Crystal record: Mg6In2O (P4/mmm)

This crystal was modelled from Mg6In2N (P4/mmm; itself a constructed crystal) by replacing N by O.

Method
The geometry is from r2SCAN (our DFT code, 500 eV cutoff) under symmetry constraints. Values from the hybrid HSE06 (our DFT code) and PBEsol (our DFT code) follow a separate relaxation.

Computing times, on virtual CPUs of a shared AMD EPYC server
Method | k-points | One run
r2SCAN (our DFT code) | 7×7×3 | 19 s on 1 CPU
PBEsol (our DFT code) | 7×7×3 | 13 s on 1 CPU
r2SCAN+rVV10 (VASP) | 7×7×3 | not given
TM (VASP) | 7×7×3 | not given
HSE06 (our DFT code) | 7×7×3 | 26 s on 4 CPUs
One run is the wall time to compute the 9-atom cell from scratch, at fixed geometry with those k-points, plus any analysis of its bands, orbitals and charges, which differs between methods.

The resistivity is only the part that phonons cause in a perfect, ordered crystal, by the Boltzmann equation with harmonic phonons and no thermal expansion. In tests, half of 74 compounds measured 1.1 to 2 times r2SCAN's value, or 1.2 to 2.1 times PBEsol's, in part from their defects. A quarter measured more, carbides often several times as much, and a few about a third less than was computed. Oxides are less sure: in IrO₂, both functionals give only about a quarter of a clean crystal's value. The mean over directions is the inverse of the mean conductivity, and is near a polycrystal's value. HSE06 tends to make a metal's bands too wide and its moments too large, so a GGA is often nearer to measurement.

Properties
Property | r2SCAN | HSE06 | PBEsol
Formation energy (eV/atom) | −0.620 | −0.564 | −0.584
Volume per atom (Å³) | 19.06 | 19.28 | 19.00
Resistivity from phonons at 300 K (mean over directions), in μΩ cm | 17.0 | n/a | 15.7
Bulk modulus (GPa) | n/a | 52 | 53

It has no band gap in r2SCAN. It has none in HSE06 either.

Stability
At 0 K, r2SCAN finds no imaginary vibration in a supercell of 162 atoms.

Structure
data_Mg6In2O
_symmetry_space_group_name_H-M 'P4/mmm'
_symmetry_Int_Tables_number 123
_cell_length_a 4.437
_cell_length_b 4.437
_cell_length_c 8.712
_cell_angle_alpha 90
_cell_angle_beta 90
_cell_angle_gamma 90
loop_
_atom_site_label
_atom_site_fract_x
_atom_site_fract_y
_atom_site_fract_z
O1 0 0 0
Mg1 0 0.5 0.5
Mg2 0 0.5 0
Mg3 0 0 0.2433
In1 0.5 0.5 0.2545